Relaxed point defects in Y2Mo3O12 (R-3c)

Each is one defect in a periodic cell, named by the atoms that it adds and removes. Nearby atoms may have rearranged, and its site needn't be the most stable one. Unless it was free, the lattice is the bulk crystal's, which may come from another functional.

Tc in place of one Mo atom (Mo11O48TcY8, charge -1, atomic moments summing to 1.8 μB), relaxed in r2SCAN:
68
Lattice="-9.9746 0 0 -4.9873 -8.6382 0 -4.9873 -2.8794 17.1651" pbc="T T T"
O -8.779 -7.136 0.713
O -11.739 -6.1 0.719
O -9.377 -4.083 0.735
Y -4.989 -2.872 0.661
O -3.803 -4.359 1.805
O -6.862 -3.18 1.822
O -4.278 -1.118 1.822
Mo -8.541 -8.169 2.129
Mo -12.761 -5.771 2.124
Mo -8.594 -3.359 2.144
O -13.773 -7.172 2.445
O -6.824 -8.343 2.454
O -9.319 -1.786 2.452
O -9.326 -7.427 3.509
O -11.739 -5.443 3.509
O -8.835 -4.407 3.527
Y -14.907 -8.654 3.721
O -13.236 -8.958 5.013
O -5.632 -6.935 5.022
Y -10.014 -5.803 4.964
O -11.182 -1.359 5.041
O -11.144 -7.205 6.083
O -8.12 -6.025 6.127
O -10.654 -3.983 6.097
Tc -12.174 -8.641 6.438
Mo -6.397 -6.224 6.437
Mo -11.383 -2.415 6.435
O -5.67 -4.654 6.769
O -3.129 -2.617 6.752
O -6.171 -1.451 6.787
O -6.189 -7.277 7.832
O -10.614 -1.704 7.848
O -13.235 -8.309 7.861
Y -5.028 -2.841 7.909
Y -14.907 -8.624 9.152
O -13.825 -4.243 9.344
O -9.333 -9.851 9.36
O -6.749 -3.201 9.368
O -13.774 -10.109 10.425
O -16.802 -8.938 10.412
O -14.3 -6.861 10.426
Mo -8.544 -9.113 10.741
Mo -13.58 -5.285 10.729
Mo -7.773 -2.869 10.751
O -11.847 -5.457 11.049
O -9.266 -7.526 11.056
O -8.787 -4.283 11.071
O -14.364 -4.561 12.138
O -8.779 -10.15 12.154
Y -9.977 -5.768 12.212
O -6.754 -2.536 12.156
Y -4.982 -2.874 13.499
O -11.129 -7.128 13.619
O -8.215 -6.078 13.623
O -10.586 -4.084 13.622
O -10.647 -9.748 14.709
O -6.18 -4.35 14.699
O -13.094 -3.181 14.711
Mo -11.365 -8.167 15.02
Mo -7.19 -5.761 15.018
Mo -11.365 -3.35 15.017
O -15.635 -10.406 15.322
O -13.092 -8.338 15.33
O -16.151 -7.17 15.336
O -10.584 -7.432 16.415
O -8.215 -5.445 16.414
O -11.125 -4.385 16.42
Y -14.957 -8.647 16.538

Tc in place of one Mo atom (Mo23O96TcY16, charge +1), relaxed in r2SCAN:
136
Lattice="-9.9746 -5.7588 8.5825 0 11.5176 8.5825 -9.9746 5.7588 -8.5825" pbc="T T T"
Y -10.015 5.761 -4.989
O -11.059 4.388 -3.537
O -8.116 5.473 -3.51
O -10.496 7.421 -3.531
O -13.043 8.319 -2.501
O -10.621 1.769 -2.45
O -6.154 7.126 -2.423
Mo -11.321 8.164 -2.157
Mo -11.311 3.355 -2.129
Tc -7.139 5.76 -2.143
O -6.163 4.389 -1.859
O -13.031 3.208 -1.778
O -10.622 9.746 -1.836
O -10.476 4.093 -0.759
O -8.123 6.051 -0.783
O -11.066 7.129 -0.751
Y -4.922 2.809 -0.598
Y -14.944 2.876 -0.648
Y -9.967 11.53 -0.63
O -3.839 1.447 0.74
O -6.744 2.582 0.72
O -14.364 4.597 0.734
O -4.404 4.582 0.701
Y -10.019 5.757 0.699
O -8.788 10.139 0.729
O -13.812 1.519 0.776
O -16.697 2.592 0.775
O -11.724 11.206 0.757
O -9.337 13.204 0.765
O -14.278 -1.113 1.837
O -8.758 4.31 1.815
O -1.883 5.449 1.797
O -11.859 5.509 1.821
O -9.247 7.513 1.8
O -13.78 12.919 1.825
O -6.825 14.091 1.849
O -4.328 -1.151 1.866
O -18.768 4.265 1.85
Mo -7.761 2.884 2.129
Mo -13.592 5.335 2.125
Mo -3.607 5.287 2.114
Mo -8.552 9.106 2.133
Mo -12.756 11.52 2.15
Mo -3.61 0.421 2.159
Mo -13.572 0.467 2.166
Mo -17.734 2.876 2.164
Mo -8.548 13.921 2.164
O -8.788 1.488 2.437
O -14.31 6.906 2.424
O -6.829 8.932 2.447
O -1.875 0.248 2.462
O -11.847 0.296 2.48
O -18.721 1.442 2.476
O -4.304 6.869 2.451
O -13.762 10.108 2.471
O -9.237 15.515 2.509
O -4.38 1.168 3.546
O -6.736 3.17 3.527
O -3.852 4.229 3.498
O -13.82 4.301 3.539
O -9.342 9.834 3.525
O -14.364 1.187 3.574
O -16.729 3.179 3.582
O -11.739 11.844 3.551
O -8.785 12.88 3.561
Y -9.959 0.004 3.651
Y -4.968 8.64 3.66
Y -14.967 8.661 3.671
Y -14.896 2.946 4.886
Y -4.975 2.88 4.937
Y -9.973 11.504 4.924
O -11.113 -1.368 5.034
O -8.184 -0.303 5.029
O -10.586 1.684 5.043
O -16.084 7.232 5.04
O -6.15 7.264 5.022
O -13.177 8.314 5.02
O -3.205 8.329 5.039
O -5.605 10.325 5.04
O -15.591 10.317 5.06
O -10.667 -3.993 6.116
O -6.155 1.41 6.131
O -13.099 2.584 6.131
O -15.655 4.606 6.148
O -5.665 4.639 6.102
O -11.154 10.041 6.116
O -1.178 10.052 6.129
O -18.088 11.245 6.14
O -8.11 11.226 6.128
Mo -11.366 -2.409 6.429
Mo -7.167 -0.004 6.434
Mo -11.363 2.413 6.443
Mo -16.347 6.208 6.445
Mo -6.388 6.219 6.418
Mo -12.163 8.627 6.424
Mo -2.188 8.642 6.441
Mo -6.381 11.068 6.432
Mo -16.365 11.058 6.457
O -13.102 -2.571 6.74
O -6.149 -1.412 6.743
O -8.11 6.038 6.735
O -11.145 7.225 6.743
O -5.687 12.672 6.719
O -10.657 3.995 6.75
O -18.075 6.053 6.752
O -1.17 7.236 6.758
O -15.633 12.635 6.768
O -10.586 -1.692 7.833
O -8.199 0.29 7.829
O -11.113 1.376 7.841
O -15.57 6.939 7.842
O -5.612 6.95 7.819
O -13.195 8.935 7.818
O -3.218 8.95 7.836
O -6.118 10.051 7.841
O -16.13 10.017 7.856
Y -9.968 5.756 7.952
Y -9.963 -0.006 9.221
Y -14.945 8.635 9.213
Y -4.996 8.614 9.201
O -8.814 4.365 9.319
O -11.733 5.456 9.336
O -9.356 7.445 9.328
O -9.29 1.75 10.422
O -13.781 7.165 10.418
O -6.853 8.352 10.407
Mo -8.575 3.335 10.726
Mo -12.761 5.76 10.731
Mo -8.578 8.178 10.727
O -6.85 3.16 11.045
O -13.77 4.347 11.04
O -9.289 9.763 11.038
O -9.352 4.081 12.118
O -11.748 6.072 12.135
O -8.819 7.142 12.128
Y -9.972 5.761 13.504

Tc in place of one Mo atom (Mo23O96TcY16, atomic moments summing to 0.9 μB), relaxed in r2SCAN:
136
Lattice="-9.9746 -5.7588 8.5825 0 11.5176 8.5825 -9.9746 5.7588 -8.5825" pbc="T T T"
Y -9.981 5.768 -4.925
O -11.131 4.39 -3.544
O -8.228 5.51 -3.528
O -10.602 7.454 -3.546
O -10.663 1.761 -2.47
O -6.14 7.123 -2.52
O -13.103 8.357 -2.453
Mo -11.374 3.342 -2.149
Tc -7.181 5.761 -2.146
Mo -11.376 8.18 -2.143
O -13.1 3.167 -1.837
O -6.143 4.396 -1.774
O -10.66 9.76 -1.824
O -8.227 6.016 -0.764
O -10.599 4.063 -0.744
O -11.129 7.133 -0.748
Y -14.963 2.877 -0.639
Y -4.982 2.882 -0.623
Y -9.973 11.52 -0.632
Y -9.982 5.751 0.632
O -13.797 1.503 0.732
O -3.832 1.503 0.75
O -16.727 2.563 0.748
O -14.355 4.568 0.742
O -8.817 10.141 0.746
O -9.366 13.211 0.75
O -6.752 2.566 0.753
O -4.365 4.562 0.764
O -11.739 11.204 0.751
O -14.276 -1.118 1.819
O -4.308 -1.118 1.832
O -18.766 4.287 1.826
O -8.797 4.284 1.831
O -11.846 5.469 1.823
O -1.86 5.47 1.839
O -9.291 7.517 1.821
O -13.781 12.924 1.828
O -6.855 14.11 1.829
Mo -13.558 0.463 2.132
Mo -3.595 0.463 2.15
Mo -17.752 2.88 2.144
Mo -7.778 2.881 2.149
Mo -13.571 5.294 2.14
Mo -8.58 9.099 2.144
Mo -12.765 11.518 2.146
Mo -8.58 13.934 2.149
Mo -3.585 5.293 2.16
O -11.833 0.283 2.452
O -1.869 0.287 2.465
O -18.766 1.473 2.461
O -8.786 1.469 2.467
O -14.281 6.876 2.46
O -4.298 6.875 2.475
O -6.854 8.921 2.462
O -13.776 10.109 2.465
O -9.287 15.517 2.474
O -14.339 1.2 3.525
O -4.38 1.195 3.545
O -16.731 3.195 3.543
O -6.758 3.197 3.548
O -13.805 4.253 3.54
O -9.365 9.828 3.539
O -11.744 11.834 3.545
O -8.816 12.89 3.546
O -3.822 4.251 3.559
Y -9.974 -0.003 3.656
Y -14.962 8.637 3.656
Y -4.987 8.639 3.659
Y -14.956 2.878 4.914
Y -4.991 2.882 4.93
Y -9.975 11.516 4.924
O -11.134 -1.371 5.04
O -8.207 -0.317 5.037
O -10.584 1.685 5.041
O -16.118 7.262 5.037
O -6.147 7.27 5.04
O -13.193 8.32 5.035
O -3.219 8.324 5.04
O -15.574 10.322 5.04
O -5.597 10.328 5.043
O -10.66 -3.995 6.119
O -6.176 1.409 6.119
O -13.096 2.593 6.117
O -15.648 4.636 6.115
O -5.674 4.645 6.12
O -11.162 10.045 6.116
O -1.187 10.048 6.119
O -18.085 11.23 6.119
O -8.108 11.235 6.12
Mo -11.37 -2.413 6.439
Mo -7.187 -0.001 6.436
Mo -11.37 2.415 6.436
Mo -16.355 6.22 6.435
Mo -6.383 6.227 6.438
Mo -12.173 8.636 6.434
Mo -2.198 8.639 6.438
Mo -16.359 11.052 6.436
Mo -6.382 11.059 6.439
O -13.095 -2.588 6.758
O -6.17 -1.406 6.754
O -10.656 3.996 6.754
O -18.08 6.046 6.755
O -8.108 6.052 6.757
O -11.156 7.231 6.754
O -1.181 7.234 6.757
O -15.646 12.633 6.752
O -5.672 12.642 6.758
O -10.584 -1.688 7.837
O -8.212 0.314 7.832
O -11.132 1.375 7.836
O -15.57 6.945 7.834
O -5.598 6.952 7.837
O -13.199 8.951 7.829
O -3.224 8.955 7.834
O -16.121 10.011 7.835
O -6.144 10.018 7.838
Y -9.975 5.758 7.948
Y -9.976 0.002 9.218
Y -14.964 8.637 9.215
Y -4.989 8.64 9.218
O -8.818 4.384 9.329
O -11.74 5.444 9.334
O -9.366 7.446 9.33
O -9.293 1.763 10.41
O -13.782 7.165 10.41
O -6.856 8.347 10.409
Mo -8.58 3.344 10.728
Mo -12.765 5.759 10.729
Mo -8.581 8.171 10.728
O -6.854 3.166 11.046
O -13.776 4.351 11.048
O -9.291 9.752 11.048
O -9.365 4.074 12.124
O -11.745 6.076 12.128
O -8.817 7.129 12.127
Y -9.977 5.76 13.509

Tc in place of one Mo atom (Mo11O48TcY8, charge +1), relaxed in HSE06:
68
Lattice="-9.9746 0 0 -4.9873 -8.6382 0 -4.9873 -2.8794 17.1651" pbc="T T T"
Y -4.979 -2.892 0.6
O -8.882 -7.13 0.792
O -11.733 -6.052 0.804
O -9.362 -4.05 0.771
O -3.792 -4.364 1.84
O -6.864 -3.157 1.799
O -4.353 -1.102 1.831
Mo -8.566 -3.32 2.133
Mo -8.646 -8.175 2.158
Mo -12.755 -5.748 2.179
O -6.921 -8.341 2.469
O -13.751 -7.158 2.519
O -9.26 -1.747 2.491
O -8.78 -4.364 3.531
Y -15.045 -8.617 3.572
O -9.417 -7.456 3.56
O -11.735 -5.432 3.572
Y -9.911 -5.685 4.866
O -13.142 -8.951 5.098
O -5.559 -6.976 5.066
O -11.078 -1.373 5.054
O -11.185 -7.296 6.122
O -8.074 -6.092 6.101
O -10.658 -3.986 6.124
Tc -12.161 -8.643 6.434
Mo -6.357 -6.238 6.434
Mo -11.344 -2.402 6.439
O -5.666 -4.655 6.744
O -6.204 -1.358 6.742
O -3.085 -2.547 6.779
O -13.135 -8.33 7.773
O -6.086 -7.266 7.819
O -10.54 -1.666 7.805
Y -4.926 -2.956 8.007
O -9.422 -9.821 9.31
Y -15.044 -8.663 9.301
O -13.771 -4.28 9.343
O -6.747 -3.206 9.302
O -13.753 -10.123 10.356
O -16.897 -8.941 10.396
O -14.251 -6.896 10.387
Mo -8.648 -9.105 10.711
Mo -13.554 -5.323 10.742
Mo -7.767 -2.892 10.696
O -9.338 -7.54 11.045
O -8.776 -4.279 11.033
O -11.851 -5.484 11.07
O -8.881 -10.152 12.077
O -14.348 -4.592 12.105
O -6.746 -2.587 12.071
Y -9.967 -5.749 12.271
Y -4.998 -2.888 13.521
O -11.134 -7.126 13.644
O -8.203 -6.081 13.634
O -10.58 -4.056 13.634
O -10.678 -9.747 14.674
O -6.185 -4.364 14.687
O -13.083 -3.174 14.679
Mo -11.373 -8.176 15.019
Mo -7.187 -5.759 15.018
Mo -11.372 -3.341 15.018
O -15.661 -10.41 15.359
O -13.083 -8.343 15.362
O -16.156 -7.152 15.351
O -10.579 -7.464 16.403
O -8.203 -5.441 16.403
O -11.13 -4.39 16.394
Y -14.973 -8.63 16.517

Tc in place of one Mo atom (Mo11O48TcY8, charge -1, atomic moments summing to 1.8 μB), relaxed in HSE06:
68
Lattice="-9.9746 0 0 -4.9873 -8.6382 0 -4.9873 -2.8794 17.1651" pbc="T T T"
O -8.784 -7.143 0.726
O -11.745 -6.093 0.731
O -9.367 -4.083 0.746
Y -4.99 -2.871 0.656
O -3.801 -4.37 1.791
O -6.872 -3.177 1.812
O -4.272 -1.11 1.812
Mo -8.54 -8.173 2.127
Mo -12.766 -5.77 2.12
Mo -8.591 -3.356 2.141
O -13.77 -7.158 2.449
O -6.837 -8.344 2.458
O -9.309 -1.796 2.457
O -9.318 -7.429 3.492
O -11.746 -5.447 3.489
O -8.837 -4.397 3.509
Y -14.902 -8.655 3.732
O -13.235 -8.958 5.023
O -5.641 -6.935 5.04
Y -10.017 -5.808 4.963
O -11.181 -1.366 5.056
O -11.143 -7.208 6.077
O -8.108 -6.021 6.119
O -10.662 -3.974 6.086
Tc -12.168 -8.64 6.437
Mo -6.4 -6.219 6.438
Mo -11.387 -2.421 6.433
O -5.674 -4.664 6.779
O -3.119 -2.623 6.76
O -6.167 -1.443 6.793
O -6.188 -7.271 7.817
O -10.622 -1.706 7.83
O -13.233 -8.313 7.85
Y -5.032 -2.835 7.909
Y -14.9 -8.623 9.14
O -9.325 -9.847 9.377
O -13.83 -4.25 9.362
O -6.754 -3.196 9.387
O -13.773 -10.125 10.421
O -16.814 -8.935 10.407
O -14.294 -6.85 10.422
Mo -8.541 -9.108 10.743
Mo -13.579 -5.287 10.732
Mo -7.777 -2.872 10.755
O -9.257 -7.534 11.066
O -11.858 -5.46 11.059
O -8.783 -4.274 11.085
O -8.782 -10.142 12.141
O -14.355 -4.559 12.126
O -6.76 -2.543 12.144
Y -9.978 -5.77 12.217
Y -4.981 -2.873 13.493
O -11.125 -7.137 13.634
O -8.21 -6.073 13.639
O -10.594 -4.087 13.639
O -10.656 -9.74 14.703
O -6.183 -4.361 14.692
O -13.082 -3.179 14.705
Mo -11.367 -8.17 15.02
Mo -7.187 -5.76 15.018
Mo -11.367 -3.347 15.018
O -15.642 -10.415 15.328
O -13.081 -8.342 15.336
O -16.153 -7.156 15.345
O -10.593 -7.433 16.399
O -8.21 -5.451 16.399
O -11.12 -4.377 16.405
Y -14.956 -8.647 16.544
